Relaxed structures: Im-3m Nb(110) on I-42d CuGaS2(101)

12 cells of Nb(110) on 3 of CuGaS2(101), with [001] along [1-3-1]; the film is strained by +2.8% and −1.4% in the plane and −1.1% along its normal. The learned potential PET-MAD placed the film on the substrate, for up to three pairs of terminations. DFT then relaxed up to 6 Å on each side of the interface, with the rest of the substrate held and the rest of the film rigid, and the same atoms of each slab alone.

The interface (Cu30Ga30Nb60S60), relaxed in r2SCAN+rVV10:
180
Lattice="7.9583 5.8653 0 -7.9583 5.8653 0 0 0 48" pbc="T T F"
S -1.647 1.563 7.336
S -4.299 7.428 7.336
S 1.006 7.428 7.336
Cu -0.073 0.267 7.89
Cu -2.726 6.132 7.89
Cu 2.58 6.132 7.89
Cu -0.305 2.854 8.542
Cu -2.958 8.719 8.542
Cu 2.348 8.719 8.542
S -6.537 4.95 8.842
S -1.231 4.95 8.842
S 4.074 4.95 8.842
Ga -5.22 6.821 9.293
Ga 0.085 6.821 9.293
Ga 5.391 6.821 9.293
S 1.361 2.685 9.999
S -1.292 8.55 9.999
S 4.013 8.55 9.999
Ga -2.66 4.486 10.588
Ga 2.645 4.486 10.588
Ga -0.008 10.351 10.588
S -3.987 6.245 11.172
S 1.318 6.245 11.172
S 6.624 6.245 11.172
Cu 0.001 2.138 11.75
Cu -2.652 8.004 11.75
Cu 2.654 8.004 11.75
S -1.324 3.899 12.349
S 3.982 3.899 12.349
S 1.329 9.764 12.349
Cu -5.306 5.665 12.94
Cu 0 5.665 12.94
Cu 5.306 5.665 12.94
S 1.326 1.565 13.53
S -1.326 7.43 13.53
S 3.979 7.43 13.53
Ga -2.653 3.332 14.123
Ga 2.653 3.332 14.123
Ga 0 9.197 14.123
S -3.982 5.098 14.715
S 1.324 5.098 14.715
S 6.629 5.098 14.715
Ga 0 0.999 15.306
Ga -2.653 6.865 15.306
Ga 2.653 6.865 15.306
S -1.326 2.767 15.9
S -3.979 8.632 15.9
S 1.326 8.632 15.9
Cu -5.306 4.532 16.489
Cu 0 4.532 16.489
Cu 5.306 4.532 16.489
S -6.629 6.298 17.081
S -1.324 6.298 17.081
S 3.982 6.298 17.081
Cu -2.653 2.199 17.672
Cu 2.653 2.199 17.672
Cu 0 8.065 17.672
S -3.979 3.964 18.262
S 1.326 3.964 18.262
S -1.326 9.83 18.262
Ga -2.653 5.732 18.855
Ga 2.653 5.732 18.855
Ga 0 11.597 18.855
S -1.329 1.633 19.447
S -3.982 7.498 19.447
S 1.324 7.498 19.447
Ga 0 3.399 20.038
Ga -2.653 9.264 20.038
Ga 2.653 9.264 20.038
S -6.632 5.166 20.632
S -1.326 5.166 20.632
S 3.979 5.166 20.632
Cu -5.306 6.931 21.221
Cu 0 6.932 21.221
Cu 5.306 6.931 21.221
S 1.329 2.832 21.813
S -1.324 8.698 21.813
S 3.982 8.698 21.813
Cu -2.653 4.599 22.404
Cu 2.653 4.599 22.404
Cu 0 10.464 22.404
S -3.979 6.364 22.994
S 1.326 6.364 22.994
S 6.632 6.364 22.994
Ga 0 2.266 23.587
Ga -2.653 8.131 23.587
Ga 2.653 8.131 23.587
S -1.329 4.032 24.179
S 3.977 4.032 24.179
S 1.324 9.898 24.179
Ga -5.3 5.818 24.769
Ga 0.02 5.793 24.777
Ga 5.322 5.801 24.753
S 1.265 1.632 25.423
S -1.34 7.519 25.393
S 3.962 7.526 25.352
Cu -0.141 9.365 25.845
Cu -2.784 3.497 25.851
Cu 2.523 3.466 25.877
S -3.932 5.324 26.534
S 1.283 5.241 26.604
S 6.626 5.284 26.554
Cu 2.691 6.952 27.163
Cu -2.456 6.941 27.36
S 1.403 8.812 27.427
Cu 0.102 1.033 27.464
S -1.336 2.854 27.459
S -3.992 8.653 27.537
Ga 5.098 4.634 28.12
Ga -5.347 4.697 28.221
Ga -0.216 4.671 28.285
S 3.925 6.397 29.053
Ga -2.051 1.949 29.411
S -6.786 6.061 29.446
S -1.28 6.425 29.393
Ga 1.34 8.268 29.585
Ga -4.207 7.997 29.698
S 1.029 3.461 29.784
S -3.688 4.172 29.763
S -1.574 9.776 29.887
Nb -2.868 5.904 31.368
Nb 5.191 5.909 31.431
Nb -0.172 2.02 31.483
Nb -0.183 4.953 31.492
Nb 2.542 6.857 31.524
Nb -0.29 7.789 31.463
Nb 2.51 9.772 31.538
Nb -0.081 10.827 31.49
Nb 2.519 4.026 31.622
Nb -5.494 6.858 31.607
Nb -2.778 2.954 31.744
Nb -2.863 8.899 31.749
Nb 1.171 2.999 33.838
Nb -4.162 4.933 33.843
Nb -6.797 5.909 33.847
Nb 1.157 5.944 33.843
Nb -1.507 6.894 33.807
Nb 6.495 6.876 33.845
Nb 1.15 8.837 33.835
Nb -1.489 3.987 33.868
Nb 3.841 4.972 33.885
Nb -4.166 7.87 33.909
Nb 3.81 7.85 33.883
Nb -1.464 9.836 33.884
Nb -0.163 2.014 36.124
Nb -2.816 2.991 36.124
Nb 2.49 3.969 36.124
Nb -0.163 4.947 36.124
Nb -2.816 5.924 36.124
Nb 5.143 5.924 36.124
Nb -5.468 6.902 36.124
Nb 2.49 6.902 36.124
Nb -0.163 7.879 36.124
Nb -2.816 8.857 36.124
Nb 2.49 9.834 36.124
Nb -0.163 10.812 36.124
Nb 1.16 2.991 38.447
Nb -1.493 3.969 38.447
Nb -4.146 4.946 38.447
Nb 3.813 4.946 38.447
Nb -6.799 5.924 38.447
Nb 1.16 5.924 38.447
Nb -1.493 6.902 38.447
Nb 6.465 6.902 38.447
Nb -4.146 7.879 38.447
Nb 3.813 7.879 38.447
Nb 1.16 8.857 38.447
Nb -1.493 9.834 38.447
Nb -0.168 2.008 40.65
Nb -2.821 2.986 40.65
Nb 2.485 3.963 40.65
Nb -0.168 4.941 40.65
Nb -2.821 5.918 40.65
Nb 5.138 5.918 40.65
Nb -5.474 6.896 40.65
Nb 2.485 6.896 40.65
Nb -0.168 7.873 40.65
Nb -2.821 8.851 40.65
Nb 2.485 9.828 40.65
Nb -0.168 10.806 40.65

The strained slab of Im-3m Nb(110) alone (Nb60), relaxed in r2SCAN+rVV10:
60
Lattice="7.9583 5.8653 0 -7.9583 5.8653 0 0 0 22.4" pbc="T T F"
Nb -0.16 2.011 6.658
Nb -2.812 2.988 6.657
Nb 2.495 3.964 6.658
Nb -0.159 4.942 6.658
Nb -2.811 5.92 6.657
Nb 5.146 5.922 6.658
Nb -5.461 6.897 6.658
Nb 2.494 6.898 6.658
Nb -0.159 7.878 6.657
Nb -2.811 8.854 6.657
Nb 2.495 9.832 6.657
Nb -0.16 10.811 6.658
Nb 1.176 2.989 8.889
Nb -1.478 3.967 8.889
Nb -4.13 4.944 8.89
Nb 3.828 4.944 8.889
Nb -6.783 5.922 8.889
Nb 1.175 5.922 8.888
Nb -1.477 6.899 8.889
Nb 6.48 6.9 8.89
Nb -4.13 7.877 8.889
Nb 3.827 7.877 8.889
Nb 1.175 8.855 8.889
Nb -1.478 9.833 8.889
Nb -0.144 2.014 11.2
Nb -2.797 2.991 11.2
Nb 2.509 3.969 11.2
Nb -0.144 4.947 11.2
Nb -2.797 5.924 11.2
Nb 5.162 5.924 11.2
Nb -5.449 6.902 11.2
Nb 2.509 6.902 11.2
Nb -0.144 7.879 11.2
Nb -2.797 8.857 11.2
Nb 2.509 9.834 11.2
Nb -0.144 10.812 11.2
Nb 1.179 2.991 13.523
Nb -1.474 3.969 13.523
Nb -4.127 4.946 13.523
Nb 3.832 4.946 13.523
Nb -6.779 5.924 13.523
Nb 1.179 5.924 13.523
Nb -1.474 6.902 13.523
Nb 6.484 6.902 13.523
Nb -4.127 7.879 13.523
Nb 3.832 7.879 13.523
Nb 1.179 8.857 13.523
Nb -1.474 9.834 13.523
Nb -0.149 2.008 15.726
Nb -2.802 2.986 15.726
Nb 2.504 3.963 15.726
Nb -0.149 4.941 15.726
Nb -2.802 5.918 15.726
Nb 5.157 5.918 15.726
Nb -5.454 6.896 15.726
Nb 2.504 6.896 15.726
Nb -0.149 7.873 15.726
Nb -2.802 8.851 15.726
Nb 2.504 9.828 15.726
Nb -0.149 10.806 15.726

The interface (Cu30Ga30Nb60S60), relaxed in r2SCAN+rVV10:
180
Lattice="7.9583 5.8653 0 -7.9583 5.8653 0 0 0 48" pbc="T T F"
S -6.631 5.031 7.172
S -1.326 5.031 7.172
S 3.98 5.031 7.172
S 1.266 2.735 8.159
S -1.387 8.601 8.159
S 3.919 8.601 8.159
Ga -5.686 6.636 8.297
Ga -0.381 6.636 8.297
Ga 4.925 6.636 8.297
Ga -2.661 4.394 8.851
Ga 2.645 4.394 8.851
Ga -0.008 10.259 8.851
S -3.904 6.236 9.58
S 1.401 6.236 9.58
S 6.707 6.236 9.58
Cu 0.099 2.175 10.04
Cu -2.554 8.04 10.04
Cu 2.752 8.04 10.04
S -1.339 3.873 10.682
S 3.967 3.873 10.682
S 1.314 9.738 10.682
Cu -5.339 5.646 11.263
Cu -0.033 5.646 11.263
Cu 5.272 5.646 11.263
S 1.327 1.569 11.874
S -1.326 7.435 11.874
S 3.98 7.435 11.874
Ga -2.653 3.332 12.464
Ga 2.653 3.332 12.464
Ga 0 9.197 12.464
S -3.982 5.098 13.055
S 1.324 5.098 13.055
S 6.629 5.098 13.055
Ga 0 0.999 13.647
Ga -2.653 6.865 13.647
Ga 2.653 6.865 13.647
S -1.326 2.767 14.24
S -3.979 8.632 14.24
S 1.326 8.632 14.24
Cu -5.306 4.532 14.83
Cu 0 4.532 14.83
Cu 5.306 4.532 14.83
S -6.629 6.298 15.421
S -1.324 6.298 15.421
S 3.982 6.298 15.421
Cu -2.653 2.199 16.013
Cu 2.653 2.199 16.013
Cu 0 8.065 16.013
S -3.979 3.964 16.602
S 1.326 3.964 16.602
S -1.326 9.83 16.602
Ga -2.653 5.732 17.196
Ga 2.653 5.732 17.196
Ga 0 11.597 17.196
S -1.329 1.633 17.787
S -3.982 7.498 17.787
S 1.324 7.498 17.787
Ga 0 3.399 18.378
Ga -2.653 9.264 18.378
Ga 2.653 9.264 18.378
S -6.632 5.166 18.972
S -1.326 5.166 18.972
S 3.979 5.166 18.972
Cu -5.306 6.931 19.561
Cu 0 6.932 19.561
Cu 5.306 6.931 19.561
S 1.329 2.832 20.153
S -1.324 8.698 20.153
S 3.982 8.698 20.153
Cu -2.653 4.599 20.744
Cu 2.653 4.599 20.744
Cu 0 10.464 20.744
S -3.979 6.364 21.334
S 1.326 6.364 21.334
S 6.632 6.364 21.334
Ga 0 2.266 21.927
Ga -2.653 8.131 21.927
Ga 2.653 8.131 21.927
S -1.329 4.032 22.519
S 3.977 4.032 22.519
S 1.324 9.898 22.519
Ga -5.306 5.798 23.11
Ga 0 5.798 23.11
Ga 5.306 5.799 23.11
S 1.326 1.701 23.704
S -1.326 7.566 23.704
S 3.979 7.566 23.704
Cu -2.653 3.466 24.293
Cu 2.653 3.466 24.293
Cu 0 9.331 24.293
S -3.937 5.272 24.828
S 1.275 5.194 24.896
S 6.64 5.253 24.852
Cu 2.646 6.933 25.447
Cu 0.014 1.144 25.494
Cu -2.559 6.976 25.543
S -3.907 8.746 26.043
S 1.363 8.74 26.014
S -1.368 2.839 26.137
Ga -5.308 4.68 26.545
Ga 5.285 4.729 26.614
Ga -0.075 4.668 26.683
S 3.812 6.321 27.305
S -6.628 6.414 27.276
S -1.279 6.506 27.411
Ga 2.712 2.292 27.788
Ga 0.078 8.317 27.848
Ga -2.834 2.243 27.853
S -3.769 4.286 28.129
S -1.092 10.261 28.222
S 1.409 4.094 28.346
Cu 3.053 5.278 29.526
Cu -7.448 5.91 29.519
Cu -1.908 6.1 29.62
Cu 0.399 2.752 29.799
Cu 5.388 4.052 29.799
Cu -4.951 5.049 29.818
S -4.445 7.496 29.894
S 0.995 8.146 29.939
S 5.565 7.409 29.999
Nb -3.502 3.027 31.734
Nb 1.911 3.891 31.668
Nb 4.515 5.826 31.681
Nb 1.892 6.691 31.744
Nb -6.135 6.773 31.671
Nb -0.831 7.719 31.663
Nb 1.784 9.729 31.727
Nb -0.787 10.674 31.708
Nb -0.787 1.897 31.82
Nb -0.746 4.835 31.788
Nb -3.398 5.816 31.796
Nb -3.45 8.73 31.823
Nb 0.571 2.898 34.045
Nb -2.109 3.871 34.031
Nb 3.209 4.843 34.025
Nb -4.777 4.854 34.049
Nb -7.435 5.823 34.016
Nb 0.568 5.8 34.034
Nb -2.091 6.794 34.036
Nb 5.835 6.803 34.045
Nb 3.193 7.79 34.025
Nb 0.527 8.734 34.001
Nb -2.092 9.745 34.028
Nb -4.776 7.776 34.061
Nb -0.779 1.916 36.296
Nb -3.431 2.893 36.296
Nb 1.874 3.871 36.296
Nb -0.779 4.848 36.296
Nb -3.431 5.826 36.296
Nb 4.527 5.826 36.296
Nb -6.084 6.803 36.296
Nb 1.874 6.803 36.296
Nb -0.779 7.781 36.296
Nb -3.431 8.758 36.296
Nb 1.874 9.736 36.296
Nb -0.779 10.714 36.296
Nb 0.544 2.893 38.62
Nb -2.108 3.871 38.62
Nb -4.761 4.848 38.62
Nb 3.197 4.848 38.62
Nb -7.414 5.826 38.62
Nb 0.544 5.826 38.62
Nb -2.109 6.803 38.62
Nb 5.85 6.803 38.62
Nb -4.761 7.781 38.62
Nb 3.197 7.781 38.62
Nb 0.544 8.758 38.62
Nb -2.109 9.736 38.62
Nb -0.784 1.91 40.822
Nb -3.436 2.887 40.822
Nb 1.869 3.865 40.822
Nb -0.784 4.842 40.822
Nb -3.436 5.82 40.822
Nb 4.522 5.82 40.822
Nb -6.089 6.798 40.822
Nb 1.869 6.798 40.822
Nb -0.784 7.775 40.822
Nb -3.436 8.753 40.822
Nb 1.869 9.73 40.822
Nb -0.784 10.708 40.822
